Relaxed point defects in Mg4N2S (Pnma)

Each is one defect in a periodic cell, named by the atoms that it adds and removes. Nearby atoms may have rearranged, and its site needn't be the most stable one. Unless it was free, the lattice is the bulk crystal's, which may come from another functional.

La in place of one Mg atom (LaMg47N24S12, charge +1), loosely relaxed in r2SCAN+rVV10:
84
Lattice="9.7197 0 0 0 9.8096 0 0 0 11.4156" pbc="T T T"
Mg 6.078 0.818 0.083
Mg 5.999 4.108 0.126
Mg 5.998 7.334 0.123
Mg 8.935 0.817 0.797
Mg 8.998 4.147 0.803
Mg 8.997 7.296 0.803
N 4.351 0.818 1.23
N 4.094 4.076 1.234
N 4.093 7.369 1.233
N 0.592 2.559 1.28
N 0.678 5.721 1.258
N 0.59 8.883 1.282
S 7.262 2.478 1.675
S 7.221 5.724 1.696
S 7.26 8.969 1.674
La 2.096 0.813 1.842
Mg 2.011 4.155 1.765
Mg 2.01 7.288 1.765
Mg 4.851 2.493 2.435
Mg 4.681 5.722 2.447
Mg 4.849 8.951 2.434
Mg 9.433 2.509 3.252
Mg 9.531 5.721 3.259
Mg 9.432 8.934 3.252
Mg 6.894 0.815 3.963
Mg 6.887 4.109 3.978
S 2.378 5.722 3.981
Mg 6.887 7.332 3.978
S 2.402 2.507 4.14
S 2.401 8.941 4.139
N 8.968 0.817 4.438
N 5.586 2.456 4.44
N 5.554 5.72 4.427
N 5.586 8.984 4.439
N 8.94 4.102 4.486
N 8.94 7.34 4.486
Mg 4.206 0.816 4.886
Mg 4.192 4.099 4.879
Mg 4.192 7.344 4.879
Mg 1.09 0.816 5.564
Mg 1.088 4.105 5.559
Mg 1.088 7.337 5.559
Mg 8.614 2.456 5.888
Mg 8.611 5.721 5.891
Mg 8.613 8.986 5.888
Mg 5.522 2.461 6.548
Mg 5.519 5.721 6.539
Mg 5.523 8.981 6.547
N 4.121 0.817 7.016
N 0.753 2.447 6.977
N 4.146 4.095 6.982
N 0.763 5.721 6.957
N 4.147 7.351 6.983
N 0.752 8.994 6.977
S 7.319 0.813 7.36
S 7.318 4.088 7.38
S 7.318 7.349 7.381
Mg 2.821 2.476 7.472
Mg 2.825 5.723 7.503
Mg 2.82 8.97 7.472
Mg 0.161 0.817 8.172
Mg 0.176 4.091 8.161
Mg 0.176 7.352 8.162
Mg 5.035 0.817 8.943
Mg 5.043 4.094 8.932
Mg 5.044 7.347 8.932
Mg 7.689 2.473 9.567
Mg 7.681 5.723 9.574
Mg 7.688 8.974 9.566
S 2.468 4.075 9.716
S 2.467 7.363 9.714
S 2.453 0.813 9.954
N 8.979 0.819 10.128
N 5.659 2.462 10.123
N 8.992 4.105 10.109
N 5.626 5.72 10.149
N 8.991 7.343 10.11
N 5.657 8.981 10.122
Mg 0.623 2.493 10.579
Mg 0.667 5.723 10.557
Mg 0.623 8.95 10.58
Mg 3.862 2.493 11.202
Mg 3.765 5.722 11.221
Mg 3.861 8.949 11.202

La in place of one Mg atom (LaMg47N24S12, charge -1), loosely relaxed in r2SCAN+rVV10:
84
Lattice="9.7197 0 0 0 9.8096 0 0 0 11.4156" pbc="T T T"
Mg 6.064 0.813 0.129
Mg 5.999 4.1 0.148
Mg 5.983 7.333 0.145
Mg 9.058 4.115 0.817
Mg 9.011 7.297 0.818
Mg 8.976 0.811 0.862
N 0.703 2.606 1.199
N 4.113 4.091 1.244
N 4.124 7.339 1.243
N 4.367 0.853 1.261
N 0.705 5.732 1.253
N 0.58 8.855 1.275
S 7.284 2.468 1.685
Mg 2.028 4.136 1.745
S 7.262 5.688 1.701
Mg 2.02 7.31 1.706
S 7.235 8.932 1.673
La 2.035 0.738 1.781
Mg 4.827 2.48 2.444
Mg 4.842 8.966 2.427
Mg 4.694 5.718 2.454
Mg 9.554 5.716 3.246
Mg 9.483 2.351 3.252
Mg 9.403 9.078 3.278
Mg 6.901 7.35 3.948
Mg 6.878 0.825 4.002
Mg 6.916 4.083 3.95
S 2.388 5.717 3.987
S 2.407 2.474 4.121
S 2.396 8.943 4.155
N 5.583 2.459 4.447
N 5.578 5.715 4.421
N 5.585 8.988 4.443
N 8.96 4.078 4.471
N 8.939 7.352 4.477
N 8.833 0.811 4.67
Mg 4.182 0.811 4.884
Mg 4.2 4.086 4.883
Mg 4.204 7.349 4.872
Mg 1.087 4.079 5.538
Mg 1.071 7.347 5.541
Mg 1.042 0.812 5.567
Mg 8.597 2.454 5.921
Mg 8.62 5.713 5.864
Mg 8.59 8.981 5.941
Mg 5.523 5.717 6.529
Mg 5.519 8.991 6.548
Mg 5.517 2.444 6.553
N 0.765 5.713 6.946
N 4.134 0.808 7.011
N 0.754 2.447 6.999
N 4.156 4.087 6.992
N 4.166 7.348 6.977
N 0.754 8.981 7.001
S 7.318 4.087 7.37
S 7.32 7.336 7.385
S 7.281 0.806 7.512
Mg 2.822 2.452 7.489
Mg 2.831 5.721 7.499
Mg 2.824 8.969 7.472
Mg 0.176 0.807 8.196
Mg 0.18 4.091 8.156
Mg 0.192 7.34 8.167
Mg 5.039 7.348 8.945
Mg 5.045 0.812 8.966
Mg 5.034 4.086 8.951
Mg 7.689 2.453 9.6
Mg 7.694 5.717 9.594
Mg 7.695 8.98 9.609
S 2.484 4.084 9.722
S 2.48 7.324 9.656
S 2.473 0.817 9.834
N 8.998 4.097 10.097
N 9.005 7.335 10.108
N 5.643 8.969 10.147
N 9 0.81 10.164
N 5.651 2.469 10.151
N 5.639 5.718 10.152
Mg 0.651 2.482 10.57
Mg 0.677 5.715 10.571
Mg 0.669 8.937 10.603
Mg 3.847 2.472 11.249
Mg 3.779 5.714 11.236
Mg 3.816 8.963 11.242

La in place of one Mg atom (LaMg47N24S12, atomic moments summing to 0.4 μB), loosely relaxed in r2SCAN+rVV10:
84
Lattice="9.7197 0 0 0 9.8096 0 0 0 11.4156" pbc="T T T"
Mg 6.071 0.818 0.106
Mg 6 4.109 0.131
Mg 5.999 7.334 0.13
Mg 8.979 0.814 0.83
Mg 9.035 4.131 0.809
Mg 9.028 7.309 0.806
N 4.348 0.822 1.237
N 0.666 2.595 1.227
N 4.105 4.085 1.234
N 4.104 7.364 1.231
N 0.658 8.849 1.23
N 0.693 5.725 1.255
S 7.274 2.477 1.674
Mg 2.018 4.149 1.744
S 7.241 5.717 1.69
Mg 2.018 7.289 1.748
S 7.272 8.964 1.673
La 2.054 0.814 1.793
Mg 4.842 2.478 2.427
Mg 4.689 5.724 2.443
Mg 4.847 8.967 2.427
Mg 9.538 5.719 3.246
Mg 9.441 2.399 3.255
Mg 9.437 9.043 3.255
Mg 6.879 0.821 4.002
Mg 6.898 4.094 3.956
S 2.383 5.725 3.974
Mg 6.898 7.349 3.959
S 2.387 2.491 4.129
S 2.388 8.956 4.139
N 5.574 2.457 4.437
N 5.565 5.723 4.413
N 5.577 8.988 4.437
N 8.944 4.088 4.47
N 8.943 7.354 4.468
N 8.865 0.815 4.611
Mg 4.179 0.817 4.887
Mg 4.193 4.094 4.872
Mg 4.193 7.353 4.872
Mg 1.074 4.093 5.543
Mg 1.073 7.352 5.543
Mg 1.051 0.817 5.571
Mg 8.597 2.454 5.911
Mg 8.614 5.721 5.867
Mg 8.597 8.988 5.914
Mg 5.511 2.454 6.545
Mg 5.513 5.722 6.523
Mg 5.51 8.99 6.545
N 0.762 5.722 6.946
N 4.116 0.818 7.018
N 0.75 2.452 6.995
N 4.147 4.094 6.979
N 4.148 7.352 6.979
N 0.749 8.992 6.996
S 7.313 4.093 7.364
S 7.313 7.345 7.366
S 7.28 0.813 7.459
Mg 2.816 2.472 7.475
Mg 2.824 5.723 7.496
Mg 2.816 8.973 7.473
Mg 0.157 0.817 8.182
Mg 0.173 4.097 8.155
Mg 0.175 7.347 8.156
Mg 5.036 4.093 8.936
Mg 5.039 7.35 8.934
Mg 5.046 0.818 8.953
Mg 7.684 2.465 9.578
Mg 7.687 5.722 9.583
Mg 7.684 8.981 9.58
S 2.474 4.085 9.7
S 2.472 7.349 9.697
S 2.467 0.808 9.915
N 8.986 0.818 10.143
N 5.652 2.47 10.135
N 8.994 4.102 10.098
N 5.631 5.722 10.144
N 8.993 7.342 10.098
N 5.651 8.974 10.134
Mg 0.637 2.491 10.569
Mg 0.666 5.721 10.563
Mg 0.634 8.947 10.568
Mg 3.853 2.485 11.219
Mg 3.772 5.719 11.22
Mg 3.852 8.955 11.211

La in place of one Mg atom (LaMg47N24S12, charge -3), loosely relaxed in r2SCAN+rVV10:
84
Lattice="9.7197 0 0 0 9.8096 0 0 0 11.4156" pbc="T T T"
Mg 5.981 0.822 0.171
Mg 5.986 4.097 0.173
Mg 5.988 7.35 0.161
Mg 9.027 0.824 0.8
Mg 9.052 4.09 0.83
Mg 9.038 7.362 0.819
N 4.099 0.818 1.197
N 0.663 2.447 1.22
N 4.118 4.102 1.219
N 4.119 7.339 1.202
N 0.625 9.011 1.197
N 0.726 5.731 1.283
Mg 2.009 0.809 1.715
S 7.252 2.451 1.679
Mg 2.038 4.071 1.704
Mg 2.027 7.39 1.665
S 7.238 8.983 1.668
S 7.295 5.723 1.775
Mg 4.723 2.475 2.425
Mg 4.719 8.964 2.398
Mg 4.672 5.732 2.459
Mg 9.537 2.466 3.249
Mg 9.527 9 3.233
Mg 9.623 5.734 3.284
S 2.28 8.831 3.656
S 2.288 2.669 3.76
Mg 6.883 0.834 3.935
Mg 6.92 4.168 3.946
Mg 6.918 7.298 3.94
S 2.4 5.748 4.121
N 5.669 8.899 4.432
N 8.936 0.826 4.453
N 5.687 2.568 4.45
N 8.967 4.113 4.483
N 5.553 5.733 4.451
N 8.976 7.363 4.472
La 3.925 0.788 4.853
Mg 4.204 4.091 4.855
Mg 4.188 7.362 4.885
Mg 1.03 0.823 5.643
Mg 1.13 4.07 5.601
Mg 1.144 7.413 5.592
Mg 8.579 2.493 5.877
Mg 8.653 5.737 5.89
Mg 8.586 8.974 5.872
Mg 5.557 2.492 6.601
Mg 5.455 5.714 6.589
Mg 5.561 8.95 6.613
N 4.044 3.983 6.911
N 0.657 2.498 7.015
N 0.761 5.725 6.998
N 4.086 7.392 6.959
N 0.649 8.959 7.03
N 4.391 0.82 7.173
S 7.39 0.831 7.385
Mg 2.792 2.322 7.441
S 7.293 4.123 7.436
S 7.31 7.345 7.388
Mg 2.799 9.099 7.396
Mg 2.851 5.712 7.516
Mg 0.1 0.825 8.168
Mg 0.155 4.106 8.186
Mg 0.157 7.341 8.186
Mg 4.984 4.173 8.946
Mg 5.104 0.826 9.033
Mg 4.987 7.26 8.955
Mg 7.676 2.48 9.605
Mg 7.675 5.711 9.641
Mg 7.677 8.971 9.599
S 2.456 0.83 9.715
S 2.46 4.101 9.775
S 2.441 7.379 9.787
N 8.958 0.822 10.127
N 9.001 4.099 10.149
N 8.984 7.328 10.138
N 5.643 2.485 10.186
N 5.646 8.966 10.17
N 5.698 5.72 10.283
Mg 0.635 9.007 10.544
Mg 0.647 2.447 10.555
Mg 0.672 5.726 10.589
Mg 3.775 2.463 11.224
Mg 3.799 5.722 11.238
Mg 3.779 8.987 11.21

La in place of one Mg atom (LaMg47N24S12, charge -2, atomic moments summing to 0.4 μB), relaxed in r2SCAN+rVV10:
84
Lattice="9.7197 0 0 0 9.8096 0 0 0 11.4156" pbc="T T T"
Mg 5.976 0.823 0.171
Mg 5.989 4.095 0.191
Mg 5.989 7.357 0.189
Mg 9.034 0.821 0.794
Mg 9.065 4.097 0.817
Mg 9.061 7.357 0.815
N 4.034 0.82 1.083
N 0.671 2.447 1.217
N 4.124 4.085 1.249
N 4.125 7.366 1.245
N 0.658 9.004 1.211
N 0.742 5.725 1.281
Mg 2.006 0.816 1.702
S 7.272 2.468 1.661
Mg 2.046 4.063 1.732
Mg 2.042 7.386 1.724
S 7.268 8.982 1.661
S 7.303 5.727 1.766
Mg 4.76 2.398 2.397
Mg 4.753 9.053 2.393
Mg 4.684 5.729 2.47
Mg 9.529 2.467 3.229
Mg 9.525 8.988 3.226
Mg 9.615 5.728 3.269
S 2.276 2.616 3.785
S 2.274 8.852 3.762
Mg 6.869 0.828 3.876
Mg 6.932 4.166 3.941
Mg 6.933 7.293 3.94
S 2.431 5.736 4.115
N 8.931 0.821 4.43
N 5.572 5.731 4.45
N 5.712 2.591 4.51
N 8.974 4.11 4.472
N 8.979 7.349 4.471
N 5.705 8.867 4.509
La 4.016 0.821 4.887
Mg 4.225 4.102 4.873
Mg 4.225 7.355 4.878
Mg 1.024 0.821 5.574
Mg 1.135 4.075 5.57
Mg 1.136 7.387 5.567
Mg 8.577 2.481 5.846
Mg 8.579 8.974 5.848
Mg 8.653 5.728 5.883
Mg 5.586 2.52 6.638
Mg 5.478 5.728 6.592
Mg 5.588 8.938 6.642
N 4.076 4.016 6.945
N 0.706 2.485 6.968
N 0.776 5.725 6.981
N 4.079 7.43 6.955
N 0.703 8.965 6.974
N 4.353 0.826 7.2
S 7.391 0.823 7.386
S 7.333 4.119 7.426
S 7.333 7.333 7.414
Mg 2.807 2.392 7.504
Mg 2.859 5.723 7.5
Mg 2.805 9.067 7.501
Mg 0.132 0.824 8.143
Mg 0.161 4.103 8.164
Mg 0.16 7.345 8.165
Mg 5.112 0.824 9.046
Mg 5.01 4.189 8.972
Mg 5.006 7.262 8.971
Mg 7.688 2.479 9.618
Mg 7.69 5.724 9.644
Mg 7.688 8.975 9.615
S 2.42 0.824 9.652
S 2.469 4.093 9.776
S 2.462 7.363 9.778
N 8.977 0.822 10.115
N 9.019 4.104 10.132
N 9.015 7.345 10.131
N 5.649 2.49 10.173
N 5.65 8.963 10.168
N 5.698 5.727 10.304
Mg 0.649 9.004 10.55
Mg 0.651 2.448 10.551
Mg 0.685 5.725 10.582
Mg 3.768 2.468 11.207
Mg 3.77 8.985 11.2
Mg 3.797 5.726 11.281

La in place of one Mg atom (LaMg47N24S12, charge +1), relaxed in HSE06:
84
Lattice="9.7197 0 0 0 9.8096 0 0 0 11.4156" pbc="T T T"
Mg 6.057 0.818 0.091
Mg 5.998 4.111 0.125
Mg 5.998 7.333 0.124
Mg 8.94 0.818 0.794
Mg 9.01 4.141 0.802
Mg 9.009 7.302 0.803
N 4.325 0.818 1.241
N 4.094 4.077 1.233
N 4.093 7.367 1.232
N 0.603 2.55 1.288
N 0.683 5.721 1.259
N 0.603 8.891 1.29
S 7.263 2.478 1.668
S 7.228 5.725 1.693
S 7.263 8.972 1.668
Mg 2.013 4.154 1.756
Mg 2.013 7.286 1.755
La 2.083 0.816 1.856
Mg 4.851 2.491 2.433
Mg 4.684 5.722 2.443
Mg 4.851 8.952 2.432
Mg 9.429 2.508 3.251
Mg 9.531 5.721 3.259
Mg 9.428 8.935 3.25
Mg 6.893 0.815 3.976
Mg 6.886 4.109 3.989
S 2.378 5.724 3.979
Mg 6.885 7.331 3.989
S 2.4 2.493 4.128
S 2.4 8.954 4.131
N 8.963 0.817 4.438
N 5.588 2.455 4.437
N 5.552 5.72 4.422
N 5.588 8.985 4.437
N 8.936 4.102 4.484
N 8.936 7.342 4.484
Mg 4.207 0.817 4.891
Mg 4.192 4.097 4.878
Mg 4.192 7.346 4.878
Mg 1.084 0.817 5.564
Mg 1.084 4.103 5.555
Mg 1.084 7.34 5.555
Mg 8.619 2.455 5.888
Mg 8.616 5.721 5.89
Mg 8.619 8.986 5.888
Mg 5.519 2.461 6.546
Mg 5.514 5.721 6.535
Mg 5.52 8.981 6.545
N 4.12 0.818 7.024
N 0.754 2.447 6.979
N 4.146 4.095 6.984
N 0.768 5.721 6.953
N 4.147 7.351 6.984
N 0.754 8.995 6.98
S 7.317 0.813 7.357
S 7.317 4.088 7.377
S 7.316 7.348 7.377
Mg 2.821 2.477 7.458
Mg 2.826 5.723 7.495
Mg 2.821 8.97 7.458
Mg 0.16 0.817 8.174
Mg 0.178 4.091 8.16
Mg 0.178 7.351 8.161
Mg 5.032 0.816 8.947
Mg 5.043 4.094 8.932
Mg 5.043 7.347 8.932
Mg 7.688 2.473 9.576
Mg 7.686 5.723 9.582
Mg 7.688 8.974 9.577
S 2.467 4.074 9.714
S 2.466 7.36 9.713
S 2.451 0.812 9.967
N 8.977 0.819 10.126
N 5.657 2.462 10.123
N 8.995 4.102 10.106
N 5.632 5.721 10.147
N 8.994 7.345 10.107
N 5.657 8.98 10.123
Mg 0.624 2.49 10.584
Mg 0.667 5.722 10.559
Mg 0.624 8.952 10.585
Mg 3.863 2.497 11.205
Mg 3.772 5.721 11.219
Mg 3.862 8.945 11.203

La in place of one Mg atom (LaMg47N24S12, atomic moments summing to 0.4 μB), loosely relaxed in HSE06:
84
Lattice="9.7197 0 0 0 9.8096 0 0 0 11.4156" pbc="T T T"
Mg 6.071 0.818 0.108
Mg 5.997 4.107 0.132
Mg 5.996 7.336 0.13
Mg 8.97 0.818 0.827
Mg 9.033 4.131 0.802
Mg 9.03 7.308 0.802
N 4.355 0.822 1.247
N 0.662 2.591 1.223
N 4.102 4.083 1.234
N 4.103 7.362 1.233
N 0.655 8.85 1.23
N 0.691 5.722 1.254
S 7.273 2.484 1.668
Mg 2.017 4.149 1.74
S 7.242 5.719 1.683
Mg 2.017 7.291 1.738
S 7.273 8.957 1.666
La 2.047 0.807 1.806
Mg 4.846 2.483 2.432
Mg 4.689 5.722 2.442
Mg 4.849 8.962 2.429
Mg 9.538 5.719 3.247
Mg 9.44 2.395 3.261
Mg 9.433 9.046 3.263
Mg 6.874 0.817 4.015
Mg 6.899 4.094 3.967
S 2.383 5.725 3.983
Mg 6.897 7.346 3.968
S 2.39 2.489 4.133
S 2.39 8.958 4.141
N 5.575 2.457 4.438
N 5.564 5.721 4.411
N 5.576 8.985 4.437
N 8.943 4.085 4.47
N 8.942 7.355 4.469
N 8.858 0.817 4.619
Mg 4.18 0.817 4.886
Mg 4.193 4.093 4.871
Mg 4.193 7.352 4.871
Mg 1.074 4.091 5.541
Mg 1.072 7.353 5.541
Mg 1.047 0.817 5.573
Mg 8.597 2.455 5.918
Mg 8.615 5.72 5.864
Mg 8.596 8.987 5.918
Mg 5.508 2.454 6.545
Mg 5.511 5.721 6.521
Mg 5.508 8.989 6.545
N 0.765 5.722 6.939
N 4.114 0.818 7.019
N 0.751 2.452 6.998
N 4.147 4.094 6.98
N 4.148 7.351 6.981
N 0.749 8.99 6.998
S 7.312 4.093 7.362
S 7.311 7.343 7.362
S 7.275 0.812 7.462
Mg 2.816 2.473 7.466
Mg 2.823 5.723 7.488
Mg 2.815 8.973 7.465
Mg 0.154 0.816 8.182
Mg 0.175 4.101 8.153
Mg 0.176 7.343 8.154
Mg 5.041 4.094 8.935
Mg 5.042 7.348 8.935
Mg 5.043 0.817 8.954
Mg 7.686 2.465 9.587
Mg 7.687 5.723 9.585
Mg 7.686 8.981 9.587
S 2.478 4.084 9.701
S 2.476 7.347 9.697
S 2.466 0.811 9.915
N 8.988 0.818 10.142
N 5.654 2.468 10.135
N 8.993 4.105 10.091
N 5.635 5.721 10.145
N 8.992 7.341 10.093
N 5.653 8.974 10.134
Mg 0.636 2.494 10.565
Mg 0.668 5.721 10.561
Mg 0.635 8.946 10.568
Mg 3.856 2.485 11.22
Mg 3.777 5.72 11.222
Mg 3.856 8.956 11.218

La in place of one Mg atom (LaMg47N24S12, charge -1), loosely relaxed in HSE06:
84
Lattice="9.7197 0 0 0 9.8096 0 0 0 11.4156" pbc="T T T"
Mg 6.085 0.814 0.132
Mg 5.99 4.097 0.149
Mg 5.987 7.331 0.146
Mg 9.054 4.11 0.811
Mg 9.044 7.307 0.811
Mg 8.994 0.806 0.88
N 0.723 2.61 1.168
N 4.105 4.09 1.241
N 4.103 7.352 1.24
N 0.697 8.812 1.186
N 4.388 0.825 1.265
N 0.701 5.714 1.256
S 7.271 2.494 1.657
Mg 2.028 4.136 1.746
S 7.257 5.705 1.686
Mg 2.021 7.287 1.739
S 7.266 8.92 1.651
La 2.033 0.782 1.798
Mg 4.843 2.479 2.442
Mg 4.85 8.963 2.437
Mg 4.695 5.72 2.451
Mg 9.542 5.712 3.243
Mg 9.441 2.29 3.276
Mg 9.425 9.136 3.281
Mg 6.874 0.816 4.039
Mg 6.914 4.084 3.953
S 2.389 5.728 3.99
Mg 6.909 7.353 3.956
S 2.407 2.486 4.139
S 2.405 8.95 4.164
N 5.585 2.457 4.446
N 5.575 5.719 4.417
N 5.584 8.984 4.445
N 8.952 4.069 4.469
N 8.946 7.357 4.469
N 8.79 0.812 4.756
Mg 4.172 0.814 4.884
Mg 4.202 4.084 4.874
Mg 4.203 7.353 4.876
Mg 1.078 4.074 5.53
Mg 1.072 7.357 5.532
Mg 1.025 0.812 5.567
Mg 8.62 5.713 5.854
Mg 8.587 2.464 5.951
Mg 8.585 8.97 5.952
Mg 5.519 5.718 6.526
Mg 5.513 2.444 6.552
Mg 5.513 8.994 6.552
N 0.768 5.714 6.933
N 4.127 0.814 7.015
N 0.755 2.451 7.012
N 4.159 4.089 6.985
N 4.157 7.349 6.987
N 0.75 8.978 7.015
S 7.313 4.096 7.371
S 7.312 7.334 7.368
S 7.256 0.81 7.548
Mg 2.821 2.46 7.462
Mg 2.829 5.717 7.484
Mg 2.818 8.976 7.462
Mg 0.153 0.81 8.187
Mg 0.181 4.101 8.156
Mg 0.181 7.327 8.158
Mg 5.037 4.087 8.949
Mg 5.038 7.345 8.946
Mg 5.05 0.812 8.97
Mg 7.69 2.45 9.614
Mg 7.689 5.716 9.602
Mg 7.686 8.981 9.614
S 2.49 4.082 9.692
S 2.484 7.331 9.686
S 2.482 0.806 9.854
N 8.997 4.1 10.089
N 8.995 7.328 10.091
N 5.645 8.964 10.15
N 9.004 0.807 10.165
N 5.648 2.468 10.151
N 5.637 5.717 10.153
Mg 0.649 2.481 10.551
Mg 0.676 5.71 10.569
Mg 0.647 8.939 10.56
Mg 3.843 2.467 11.248
Mg 3.776 5.714 11.233
Mg 3.843 8.963 11.242
